Relaxed structures: amorphous SiO2/HfO2 with an oxide layer of 75% Ta and 25% Te

Each slab has the added oxide between SiO2 below and HfO2 above. Learned potentials melted, quenched and relaxed it. DFT then relaxed only its middle, for up to 12 steps.

A slab (Hf24O115Si24Ta6Te2), relaxed in r2SCAN:
171
Lattice="10.5 0 0 0 10.5 0 0 0 30" pbc="T T F"
O 3.506 0.895 5.226
O 6.03 0.002 5.353
O 0.724 1.404 5.376
O 8.492 1.073 5.454
O 3.828 8.836 5.665
Si 4.524 10.298 5.889
Si 2.151 1.126 6.109
Si 9.848 1.529 6.233
O 1.508 7.546 6.226
Si 7.138 0.727 6.299
O 4.62 3.964 6.338
O 7.426 4.479 6.282
O 1.972 4.996 6.435
O 9.909 5.659 6.516
O 9.697 3.078 6.64
Si 2.565 8.672 6.709
O 1.912 10.171 6.831
O 6.497 2.115 6.869
Si 6.124 3.7 6.941
Si 0.924 6.165 6.9
O 2.488 2.455 7.005
Si 3.104 3.962 7.005
Si 8.919 4.444 6.988
O 4.598 0.019 7.527
O 9.974 0.565 7.546
O 7.571 10.186 7.482
O 3.237 8.404 8.184
Si 8.942 10.105 8.365
O 6.092 4.233 8.484
O 3.309 4.565 8.47
O 0.801 6.593 8.47
O 8.658 4.427 8.607
O 9.435 8.549 8.599
Si 4.135 9.627 8.812
Si 7.357 3.951 9.459
Si 10.337 7.513 9.485
O 5.392 9.072 9.667
O 8.872 0.25 9.838
O 3.335 0.12 9.862
O 7.351 2.385 9.858
Si 2.889 4.692 9.968
O 1.322 4.281 10.243
O 3.151 6.255 10.214
O 9.325 6.521 10.269
Si 7.905 1.151 10.74
O 0.511 8.365 10.695
O 7.415 4.792 10.836
O 3.728 3.875 11.089
Si 5.765 9.42 11.219
O 6.742 0.205 11.271
Si 8.675 5.635 11.423
Si 3.25 0.256 11.507
Si 0.912 4.514 11.805
Si 2.982 6.625 11.761
O 6.392 8.076 11.825
O 2.782 8.18 11.844
O 8.748 1.74 12.012
O 9.799 4.544 11.971
O 1.727 10.388 11.962
Si 1.315 8.815 12.053
O 4.496 9.886 12.077
O 3.584 1.655 12.228
O 1.566 5.925 12.25
Si 3.277 3.186 12.508
O 4.249 6.155 12.575
O 1.65 3.389 12.706
O 8.151 6.391 12.726
Si 7.01 7.474 13.185
O 0.85 8.327 13.516
Te 8.429 2.775 13.562
O 4.033 3.848 13.792
O 7.767 8.668 13.971
O 6.016 6.692 14.215
O 7.27 1.507 14.341
O 10.032 2.32 14.309
Ta 4.351 5.667 14.445
O 2.818 6.597 14.851
O 2.091 1.265 15.021
Ta 1.176 7.721 15.396
O 5.059 0.17 15.491
O 0.098 6.149 15.613
O 10.034 8.784 15.7
Te 8.317 7.972 15.795
Ta 0.781 2.498 15.931
Ta 3.285 0.272 16.05
O 2.447 9.098 16.013
Ta 6.926 0.808 16.114
O 4.938 5.243 16.234
O 7.527 9.538 16.505
O 2.197 3.405 16.576
O 10.053 3.875 16.68
O 8.421 1.633 16.859
O 5.901 1.835 17.285
O 1.4 7.18 17.397
O 0.536 1.564 17.509
Ta 10.44 5.677 17.566
O 6.153 7.222 17.639
O 9.12 7.231 17.595
O 3.246 1.072 17.693
Si 5.324 5.832 17.69
Hf 9.251 2.641 18.488
O 6.24 4.727 18.518
O 1.328 4.753 18.567
Hf 2.111 2.688 18.676
O 4.063 6.245 18.673
O 9.103 4.729 18.77
Hf 5.64 2.731 19.023
O 3.842 3.579 19.094
O 0.524 9.245 19.131
O 3.93 8.862 19.223
O 7.382 9.354 19.176
Hf 2.083 7.788 19.286
Hf 9.17 8.198 19.394
O 7.559 2.656 19.62
O 0.082 6.705 19.628
Hf 5.846 7.873 19.567
O 0.355 2.8 19.749
O 9.238 0.863 19.763
O 5.494 1.048 20.141
O 2.31 1.101 20.129
O 7.804 6.916 20.07
Hf 0.504 4.851 20.541
Hf 7.398 4.989 20.455
Hf 3.905 5.145 20.538
Hf 0.503 0.165 20.553
Hf 7.441 0.257 20.569
Hf 3.871 10.341 20.598
O 2.327 6.423 20.665
O 5.549 6.368 20.807
O 5.663 3.851 21.012
O 2.239 3.904 21.096
O 2.13 9.215 21.071
O 5.712 9.277 21.118
O 9.2 9.332 21.126
O 9.155 4.248 21.192
O 0.437 5.175 22.706
O 3.922 5.176 22.706
O 7.426 5.175 22.702
O 0.435 10.427 22.709
O 3.93 10.425 22.713
O 7.434 10.426 22.715
O 0.436 2.649 22.908
O 3.933 2.649 22.906
O 7.438 2.65 22.903
O 0.43 7.901 22.901
O 3.929 7.9 22.907
O 7.431 7.899 22.898
Hf 2.184 3.767 23.194
Hf 5.683 3.765 23.188
Hf 9.187 3.764 23.19
Hf 2.179 9.017 23.194
Hf 5.681 9.017 23.197
Hf 9.182 9.017 23.194
Hf 0.436 1.178 24.297
Hf 3.935 1.18 24.297
Hf 7.436 1.182 24.297
Hf 0.43 6.431 24.291
Hf 3.927 6.427 24.291
Hf 7.429 6.43 24.286
O 2.186 2.329 24.724
O 5.687 2.329 24.717
O 9.185 2.33 24.724
O 2.18 5.137 24.668
O 5.677 5.136 24.657
O 9.18 5.139 24.657
O 2.176 7.58 24.721
O 5.681 7.577 24.719
O 9.177 7.579 24.718
O 2.182 10.386 24.669
O 5.684 10.387 24.67
O 9.189 10.387 24.667

A slab (Hf24O115Si24Ta6Te2), relaxed in r2SCAN:
171
Lattice="10.5 0 0 0 10.5 0 0 0 30" pbc="T T F"
O 4.682 3.587 5.367
O 5.248 6.187 5.444
O 3.889 1.062 5.451
O 7.399 4.626 5.479
O 4.439 8.883 5.541
O 2.062 2.992 5.804
O 0.279 1.008 5.883
Si 5.783 4.693 5.862
Si 3.622 2.554 6.09
O 9.86 3.636 6.055
O 8.658 9.953 6.14
O 9.553 6.292 6.213
Si 5.192 7.603 6.239
Si 4.602 10.347 6.248
O 6.201 0.14 6.416
Si 0.587 2.57 6.375
Si 8.778 4.847 6.379
O 6.732 8.081 6.516
O 0.325 8.695 6.65
Si 10.162 10.208 6.681
Si 7.301 9.563 6.918
Si 10.303 7.266 7.304
O 5.727 4.439 7.455
O 4.367 7.405 7.609
O 3.867 2.398 7.71
O 4.069 10.345 7.793
O 8.222 4.952 7.926
O 1.017 6.368 7.92
O 0.714 2.523 7.991
O 10.142 0.188 8.235
O 9.318 7.638 8.549
O 7.586 9.566 8.521
Si 6.739 4.906 8.612
Si 4.22 1.172 8.735
O 5.818 1.422 9.049
Si 10.347 1.604 9.002
O 8.681 1.985 9.101
O 3.22 5.781 9.133
Si 4.479 6.776 9.083
O 6.048 6.225 9.205
Si 1.65 5.968 9.364
Si 8.61 8.742 9.51
Si 7.158 2.132 9.703
O 6.845 3.739 9.745
O 1.011 4.574 9.851
O 3.277 1.04 10.035
O 4.518 8.015 10.111
O 0.434 1.981 10.442
O 1.4 7.11 10.521
O 9.373 9.831 10.566
O 8.267 7.822 10.891
Si 0.983 3.435 10.976
O 7.104 1.483 11.191
O 4.477 5.232 11.229
O 2.44 3.063 11.544
Si 3.097 1.591 11.568
Si 4.694 8.442 11.649
O 5.482 9.853 11.732
Si 9.128 8.836 11.9
Si 1.788 7.638 12.003
O 0.015 4.002 12.139
O 3.132 8.533 12.123
Si 5.957 0.857 12.151
O 4.578 1.727 12.181
O 0.581 8.835 12.313
O 2.114 0.623 12.434
Te 5.612 5.468 12.578
O 5.508 7.404 12.604
O 1.803 6.474 13.108
Si 1.145 10.186 13.323
O 8.578 9.026 13.362
O 6.626 0.982 13.592
O 10.364 0.357 13.978
Te 0.012 3.555 14.013
O 4.366 5.04 13.951
O 1.764 3.986 14.416
O 9.797 5.31 14.375
O 1.88 9.406 14.53
Ta 2.752 5.81 14.708
O 3.576 7.402 14.971
Hf 9.246 9.656 15.328
O 4.863 9.799 15.317
Hf 6.002 0.862 15.41
O 4.624 2.438 15.458
O 8.663 2.885 15.481
O 9.564 7.698 15.705
Si 10.119 6.184 15.755
Ta 3.192 9.218 15.904
O 1.238 6.212 15.963
O 7.547 10.27 16.005
O 6.46 4.465 16.515
O 3.467 5.008 16.61
O 2.839 0.261 16.879
Ta 4.751 3.586 16.884
O 10.071 0.084 16.991
Ta 8.041 3.505 17.021
O 9.438 5.251 16.955
O 6.481 2.028 17.212
O 3.015 8.064 17.372
O 4.103 2.417 18.298
Hf 2.681 6.331 18.257
O 8.719 2.194 18.357
O 0.855 7.225 18.537
O 1.154 1.883 18.616
O 5.071 4.648 18.73
O 5.09 7.165 18.653
O 4.84 10.159 18.737
Hf 6.597 0.622 18.832
Ta 10.152 0.586 18.794
O 1.218 4.757 18.787
O 8.063 7.075 18.788
Hf 2.908 0.653 18.865
O 8.004 4.579 18.865
O 1.223 9.917 18.901
O 8.286 10.079 18.863
Hf 9.93 5.864 19.03
Ta 6.469 6.021 19.319
O 6.486 2.117 20.113
O 2.949 7.295 20.068
Hf 1.288 3.261 20.189
Hf 4.581 3.331 20.237
Hf 1.195 8.41 20.237
Hf 4.708 8.556 20.175
Hf 8.33 3.129 20.302
Hf 8.258 8.54 20.275
O 9.971 1.968 20.45
O 2.974 2.01 20.452
O 9.922 7.283 20.545
O 3.041 9.781 20.636
O 6.485 9.819 20.641
O 9.972 9.823 20.626
O 3.006 4.526 20.701
O 9.927 4.544 20.651
O 6.449 7.289 20.735
O 6.422 4.644 20.775
O 1.221 3.424 22.355
O 4.72 3.424 22.354
O 8.215 3.426 22.357
O 1.231 8.674 22.351
O 4.732 8.674 22.355
O 8.226 8.676 22.351
O 1.223 0.704 22.544
O 8.224 0.706 22.548
O 1.225 5.953 22.549
O 8.226 5.954 22.549
O 4.725 0.702 22.551
O 4.727 5.953 22.551
Hf 2.975 4.84 22.835
Hf 6.474 4.839 22.839
Hf 9.974 4.84 22.837
Hf 2.974 10.09 22.834
Hf 6.475 10.089 22.837
Hf 9.973 10.091 22.83
Hf 1.221 2.175 23.938
Hf 4.721 2.177 23.94
Hf 8.221 2.176 23.941
Hf 1.228 7.427 23.936
Hf 4.729 7.427 23.941
Hf 8.228 7.427 23.938
O 2.97 3.474 24.312
O 6.464 3.471 24.315
O 9.966 3.471 24.311
O 2.979 8.725 24.312
O 6.48 8.723 24.314
O 9.977 8.723 24.303
O 2.969 1.032 24.36
O 6.473 1.029 24.365
O 9.973 1.028 24.361
O 2.976 6.283 24.36
O 6.478 6.279 24.366
O 9.978 6.281 24.365

A slab (Hf24O115Si24Ta6Te2), relaxed in r2SCAN:
171
Lattice="10.5 0 0 0 10.5 0 0 0 30" pbc="T T F"
O 6.951 3.549 5.292
O 6.337 0.711 5.362
O 8.089 6.135 5.617
O 4.456 2.57 5.662
O 9.718 8.455 5.674
Si 6.037 2.273 5.803
O 7.079 8.586 5.844
O 1.895 8.942 5.826
O 0.237 0.528 5.969
Si 8.378 7.651 6.209
O 2.039 2.406 6.299
Si 7.242 4.876 6.264
Si 0.393 9.435 6.268
O 4.548 9.423 6.333
Si 6.135 9.835 6.283
O 3.613 6.975 6.353
O 5.799 5.492 6.658
Si 3.227 8.515 6.681
O 9.952 2.892 6.79
Si 0.662 1.818 6.875
Si 3.451 2.865 6.918
O 3.433 4.455 7.2
Si 4.321 5.8 7.224
O 6.229 2.314 7.401
O 8.01 4.345 7.609
O 8.595 7.397 7.797
O 6.647 10.227 7.78
O 0.296 9.447 7.881
Si 8.977 3.139 8.072
O 3.767 2.085 8.335
O 2.76 8.645 8.255
Si 6.831 1.205 8.401
O 0.946 1.65 8.486
O 8.358 1.677 8.504
O 4.397 6.359 8.72
Si 1.286 8.733 8.942
O 0.512 7.299 9.119
Si 9.379 7.346 9.185
O 9.9 3.523 9.371
Si 4.056 7.638 9.684
O 6.067 0.888 9.831
Si 0.658 2.565 9.783
O 5.301 8.691 9.75
Si 3.509 2.72 9.879
O 8.932 8.714 9.921
O 2.029 3.449 9.959
O 8.824 6.088 10.01
O 1.198 9.707 10.189
O 4.693 3.7 10.453
O 2.891 7.583 10.663
Si 5.764 9.998 10.69
O 3.3 1.459 10.829
O 0.302 1.562 11.004
O 6.702 5.33 11.33
Si 0.635 0.024 11.456
Si 8.185 5.97 11.491
Si 8.546 8.951 11.465
O 7.14 9.734 11.51
Si 5.458 4.346 11.765
O 4.605 10.09 11.798
O 8.281 7.483 12.139
O 9.783 9.824 12.084
Si 3.382 0.585 12.185
O 9.118 5.002 12.389
O 1.888 0 12.48
O 4.426 5.259 12.625
O 6.061 3.175 12.728
Te 0.342 5.126 13.263
O 3.788 1.438 13.474
O 0.348 3.357 13.72
Si 4.437 5.591 14.238
Si 6.344 3.253 14.35
O 7.936 3.32 14.61
O 4.984 7.098 14.564
O 4.014 9.607 14.646
O 2.945 5.416 14.829
O 5.546 4.563 14.867
O 10.084 5.474 14.956
O 5.799 1.926 15.155
O 9.602 8.963 15.178
Ta 4.156 0.941 15.307
Te 8.207 10.182 15.502
Ta 9.574 3.589 15.594
O 10.078 1.742 15.793
O 2.63 1.752 15.911
Ta 4.898 8.47 15.895
O 6.773 8.943 15.857
O 1.322 7.209 16.572
O 0.911 3.718 16.663
Hf 2.257 5.232 16.732
Ta 0.057 8.453 16.871
O 1 10.265 16.924
O 4.478 10.356 16.921
Ta 1.083 1.615 17.058
O 4.04 7.344 17.089
O 8.768 3.846 17.185
O 3.651 3.993 17.198
O 8.73 10.326 17.247
O 9.144 7.32 17.395
O 2.416 1.706 18.677
O 10.404 1.879 18.667
O 2.458 5.629 18.828
O 10.491 8.815 18.831
O 5.018 1.945 18.948
O 5.229 8.89 18.934
O 5.045 5.459 19.037
O 10.297 5.472 19.007
O 2.695 8.953 19.031
Hf 4.036 0.1 19.125
O 7.908 1.911 19.101
Hf 3.996 3.711 19.132
O 7.862 5.538 19.092
Hf 9.066 3.734 19.229
Hf 3.972 7.232 19.242
Hf 9.038 0.184 19.291
Ta 9.11 7.088 19.343
O 8.034 8.841 19.253
Hf 1.288 1.888 20.434
Hf 6.45 1.942 20.509
Hf 1.238 5.424 20.459
Hf 6.444 5.435 20.544
Hf 1.335 8.94 20.478
Hf 6.498 8.912 20.546
O 0.118 0.177 20.598
O 0.128 3.587 20.592
O 5.368 0.164 20.688
O 5.387 3.674 20.747
O 0.066 7.217 20.706
O 2.641 3.656 20.76
O 5.354 7.207 20.802
O 2.676 0.241 20.889
O 7.895 3.718 20.938
O 2.623 7.154 20.918
O 7.876 0.191 20.977
O 7.905 7.126 20.987
O 1.505 1.931 22.607
O 6.754 1.931 22.613
O 1.505 5.432 22.608
O 6.754 5.431 22.614
O 1.506 8.93 22.609
O 6.755 8.93 22.613
O 4.032 1.926 22.808
O 9.28 1.926 22.809
O 4.032 5.426 22.807
O 9.281 5.427 22.808
O 4.034 8.927 22.805
O 9.283 8.925 22.809
Hf 2.92 0.176 23.092
Hf 8.169 0.175 23.098
Hf 2.92 3.676 23.091
Hf 8.168 3.677 23.097
Hf 2.92 7.176 23.091
Hf 8.169 7.176 23.097
Hf 0.257 1.926 24.192
Hf 5.505 1.925 24.198
Hf 0.256 5.426 24.194
Hf 5.504 5.426 24.197
Hf 0.257 8.924 24.195
Hf 5.505 8.925 24.196
O 1.552 0.18 24.565
O 4.36 0.176 24.62
O 6.801 0.178 24.57
O 9.612 0.176 24.621
O 1.552 3.678 24.564
O 4.36 3.677 24.619
O 6.801 3.678 24.571
O 9.612 3.677 24.619
O 1.553 7.179 24.566
O 4.359 7.176 24.619
O 6.8 7.179 24.571
O 9.611 7.175 24.622

A slab (Hf24O115Si24Ta6Te2), relaxed in r2SCAN:
171
Lattice="10.5 0 0 0 10.5 0 0 0 30" pbc="T T F"
O 7.549 8.555 5.248
O 9.002 6.321 5.43
O 10.416 8.448 5.385
O 5.518 10.246 5.593
O 6.22 2.295 5.78
Si 8.935 7.883 5.79
O 3.552 1.296 5.89
O 8.865 1.651 5.973
O 2.024 6.709 6.042
O 2.268 9.375 6.002
O 0.997 1.225 6.118
O 8.237 4.099 6.239
O 0.493 4.634 6.188
Si 5.123 1.172 6.27
Si 1.264 8.144 6.289
Si 6.49 9.203 6.327
Si 2.34 0.419 6.524
Si 7.66 2.62 6.492
Si 9.44 5.14 6.458
Si 10.136 1.412 6.943
Si 1.809 5.321 6.909
O 3.163 4.462 7.211
O 5.609 8.139 7.183
O 8.773 8.165 7.398
O 7.305 10.165 7.375
O 9.89 0.076 7.821
O 0.75 8.021 7.838
O 5.156 1.197 7.908
O 9.471 5.821 7.936
O 10.246 2.674 7.972
O 2.434 0.303 8.134
O 7.465 2.416 8.096
Si 8.641 9.618 8.1
O 1.423 5.681 8.461
O 5.323 3.706 8.608
Si 4.047 4.688 8.603
O 4.529 6.225 8.614
Si 0.167 6.698 8.634
Si 5.025 7.752 8.659
Si 6.013 2.256 8.805
O 3.753 8.69 9.075
Si 3.135 10.14 9.449
Si 0.339 2.532 9.493
O 1.98 2.49 9.451
O 8.09 9.548 9.582
O 6.143 7.83 9.809
O 3.303 4.586 10.056
O 10.297 6.906 10.181
O 4.228 0.462 10.28
O 6.303 1.82 10.318
O 10.408 1.357 10.524
O 0.36 3.917 10.459
O 1.95 10.027 10.514
Si 2.119 3.669 10.576
Si 7.155 8.768 10.634
O 10.069 9.357 10.81
Si 0.59 0.004 11.184
Si 5.491 0.744 11.252
Si 9.757 7.892 11.36
O 8.139 7.817 11.517
O 6.355 9.877 11.477
O 2.096 3.394 12.128
O 5.106 1.358 12.649
O 8.759 4.116 12.681
O 0.76 0.003 12.793
Ta 0.173 3.769 12.788
O 0.057 7.788 12.752
O 0.735 5.218 13.544
O 0.365 2.392 14.046
Si 7.822 4.262 14.026
Te 3.33 5.531 14.029
Ta 0.636 9.051 14.086
O 6.903 2.904 14.259
O 7.074 5.661 14.322
O 4.381 4.075 14.37
O 2.924 1.74 14.469
Hf 4.895 2.041 14.483
O 2.134 8.213 14.699
O 4.453 6.782 14.945
Si 1.479 1.794 15.096
O 9.656 8.912 15.133
O 8.829 3.941 15.289
O 1.03 0.263 15.591
O 5.168 0.502 15.643
O 2.336 5.587 15.648
O 6.713 8.819 15.803
Hf 6.388 6.783 15.896
O 8.37 0.789 16.167
Ta 7.839 2.549 16.23
O 1.43 2.705 16.427
O 5.918 2.736 16.59
Hf 2.947 7.45 16.557
Hf 8.472 9.229 16.737
O 8.209 7.095 16.892
O 0.047 5.104 17.034
O 3.185 9.585 17.028
Hf 5.273 9.733 17.105
O 6.233 5.222 17.238
O 4.884 7.688 17.221
O 1.092 8.23 17.167
O 3.709 4.028 17.334
Ta 1.73 4.36 17.382
Ta 1.331 9.985 17.475
Si 5.297 3.903 17.576
O 8.463 3.337 17.76
Hf 8.857 5.452 17.977
O 2.375 6.24 18.136
O 9.963 10.005 18.142
O 7.106 9.83 18.205
O 1.19 3.626 19.009
O 10.162 6.783 19.027
O 5.462 3.411 19.087
O 4.925 10.32 19.096
O 1.738 10.361 19.316
O 7.376 6.817 19.516
O 8.832 4.761 19.94
O 8.465 0.941 19.98
Te 5.559 6.811 20.048
Hf 1.907 6.71 20.073
Ta 6.966 10.338 20.098
Hf 10.17 10.299 20.28
Hf 10.27 3.52 20.445
O 3.103 8.261 20.364
O 3.189 5.194 20.46
Hf 3.59 10.319 20.525
O 3.259 1.77 20.627
Hf 4.183 3.507 20.568
Hf 9.147 7.069 20.628
O 8.473 9.02 20.562
O 0.445 8.364 20.935
O 5.922 8.577 20.936
O 5.988 1.204 20.988
O 0.362 1.586 20.965
O 0.618 5.24 21.048
O 5.866 5.189 21.012
O 4.592 3.323 22.602
O 9.845 3.326 22.592
O 4.594 6.82 22.602
O 9.845 6.819 22.592
O 4.598 10.32 22.6
O 9.848 10.318 22.592
O 1.872 3.315 22.794
O 7.119 3.319 22.797
O 1.872 6.814 22.796
O 7.121 6.817 22.797
O 1.875 10.315 22.791
O 7.122 10.318 22.793
Hf 0.762 1.564 23.076
Hf 6.01 1.567 23.086
Hf 0.759 5.065 23.079
Hf 6.007 5.069 23.087
Hf 0.762 8.564 23.077
Hf 6.01 8.568 23.085
Hf 3.343 3.314 24.186
Hf 8.597 3.318 24.18
Hf 3.344 6.814 24.186
Hf 8.598 6.816 24.181
Hf 3.345 10.314 24.183
Hf 8.598 10.316 24.177
O 9.892 1.57 24.546
O 9.892 8.566 24.548
O 2.198 1.563 24.607
O 4.64 1.568 24.557
O 7.453 1.567 24.607
O 2.197 5.062 24.609
O 4.638 5.069 24.56
O 7.45 5.067 24.61
O 9.891 5.07 24.553
O 2.198 8.566 24.608
O 4.64 8.567 24.557
O 7.452 8.569 24.608

A slab (Hf24O115Si24Ta6Te2), relaxed in r2SCAN:
171
Lattice="10.5 0 0 0 10.5 0 0 0 30" pbc="T T F"
O 5.884 4.93 5.371
O 6.747 2.186 5.457
O 7.482 9.965 5.524
O 4.007 6.961 5.656
O 6.456 7.503 5.669
O 4.28 2.982 5.82
O 2.395 1.121 5.939
O 2.08 8.963 5.864
Si 5.82 3.424 6.027
O 1.711 3.65 6.024
O 1.597 6.34 5.993
Si 5.43 6.338 6.099
Si 7.099 0.85 6.324
Si 2.645 7.499 6.345
Si 7.484 8.54 6.335
O 9.919 5.189 6.443
O 8.898 7.745 6.382
Si 2.865 2.581 6.46
Si 1.023 4.974 6.635
Si 1.762 10.338 6.694
O 0.201 0.15 7.024
O 5.765 0.5 7.224
O 8.332 1.097 7.344
Si 9.241 6.435 7.272
O 6.34 3.605 7.568
O 5.428 6.012 7.714
O 7.07 8.876 7.883
O 7.943 5.783 7.964
O 2.886 7.628 7.95
O 3.097 2.569 8.06
O 2.472 10.2 8.138
Si 9.657 0.679 8.154
O 1.308 4.886 8.237
Si 6.574 5.019 8.351
O 10.321 6.966 8.394
Si 6.027 9.979 8.474
O 10.076 2.051 8.948
Si 3.154 8.936 8.872
O 4.735 9.194 9.002
Si 0.491 5.766 9.313
O 9.54 10.049 9.375
Si 3.008 2.668 9.641
O 6.641 0.291 9.685
O 10.025 4.597 9.931
O 6.556 4.944 9.936
Si 10.457 3.032 10.196
O 3.813 3.948 10.246
O 3.703 1.329 10.263
O 1.549 2.835 10.303
O 2.534 8.892 10.316
O 1.442 6.391 10.435
O 6.924 2.554 10.858
Si 9.518 9.749 11.012
Si 6.903 0.952 11.121
Si 6.715 4.109 11.295
O 8.279 0.194 11.576
O 0.544 10.118 11.581
O 9.884 2.723 11.694
O 9.337 8.264 11.674
Si 2.002 9.404 11.733
Si 3.99 1.151 11.857
Si 3.886 4.11 11.872
Si 1.705 6.429 12.025
O 5.56 0.702 12.053
O 5.425 4.467 12.209
O 8.016 4.498 12.167
O 2.87 5.3 12.345
O 3.038 10.46 12.421
O 3.635 2.613 12.518
O 2.056 7.964 12.523
Si 8.87 3.287 12.839
O 0.346 6.131 12.824
O 7.888 2.054 13.333
Ta 9.645 7.519 13.571
O 8.284 8.903 14.072
O 9.312 3.648 14.366
Te 6.567 9.49 14.42
O 8.781 6.244 14.494
O 0.347 8.138 14.891
Te 2.478 5.832 15.229
Ta 8.127 2.078 15.261
O 9.829 1.116 15.417
O 7.078 0.441 15.524
O 4.047 4.815 15.454
O 6.625 3.324 15.583
O 0.934 4.881 15.645
O 6.087 8.193 15.653
Hf 9.354 4.997 16.103
O 8.858 3.042 16.822
Ta 5.657 4.439 16.803
O 2.359 6.907 16.808
Ta 0.499 1.074 16.918
O 1.577 2.477 16.858
O 7.585 5.596 16.95
Ta 0.377 8.297 16.855
O 1.59 9.984 16.853
O 9.957 6.68 17.142
O 9.537 9.491 17.159
O 4.285 9.609 17.181
O 5.02 6.216 17.374
O 4.418 3.234 17.484
Ta 5.332 8.12 17.527
O 6.922 8.464 18.361
O 9.871 1.192 18.529
O 6.637 3.984 18.536
O 7.212 1.107 18.687
O 1.658 4.58 18.706
O 9.401 4.595 18.744
O 1.348 8.144 18.669
Hf 2.972 9.742 18.794
O 2.056 1.126 18.883
Hf 3.017 3.024 18.915
Hf 2.782 6.341 18.884
Hf 8.291 6.301 18.928
Hf 8.403 2.802 18.961
O 4.041 7.911 19.046
Hf 8.373 9.896 19.084
O 9.162 8.046 19.239
O 4.032 4.997 19.6
O 4.454 10.453 19.784
O 4.608 2.627 20.176
Hf 5.922 1.03 20.333
Hf 0.38 4.554 20.325
Hf 0.641 1.108 20.374
Hf 5.759 4.382 20.36
O 7.037 5.995 20.435
O 9.838 2.768 20.464
Hf 0.289 8.078 20.456
O 9.888 10.003 20.467
O 9.809 6.228 20.592
O 1.849 6.433 20.68
O 1.878 9.752 20.717
O 7.192 2.841 20.755
O 1.879 2.906 20.761
O 7.255 10.006 20.756
O 0.75 1.087 22.431
O 6.001 1.084 22.433
O 0.746 4.574 22.441
O 5.997 4.573 22.435
O 0.748 8.072 22.43
O 5.999 8.074 22.428
O 3.275 1.077 22.622
O 8.525 1.08 22.629
O 3.271 4.573 22.635
O 8.522 4.577 22.638
O 3.271 8.07 22.619
O 8.522 8.078 22.626
Hf 2.155 2.824 22.921
Hf 7.407 2.828 22.923
Hf 2.154 6.321 22.92
Hf 7.407 6.326 22.917
Hf 2.159 9.824 22.908
Hf 7.409 9.828 22.916
Hf 4.741 1.073 24.012
Hf 9.994 1.078 24.015
Hf 4.742 4.572 24.017
Hf 9.99 4.576 24.024
Hf 4.739 8.071 24.007
Hf 9.991 8.077 24.013
O 0.783 2.824 24.394
O 3.591 2.819 24.447
O 6.031 2.826 24.392
O 0.781 6.328 24.392
O 3.592 6.327 24.443
O 6.03 6.325 24.384
O 8.841 6.332 24.445
O 0.782 9.828 24.375
O 3.592 9.822 24.433
O 6.03 9.825 24.38
O 8.843 9.827 24.444
O 8.843 2.826 24.451
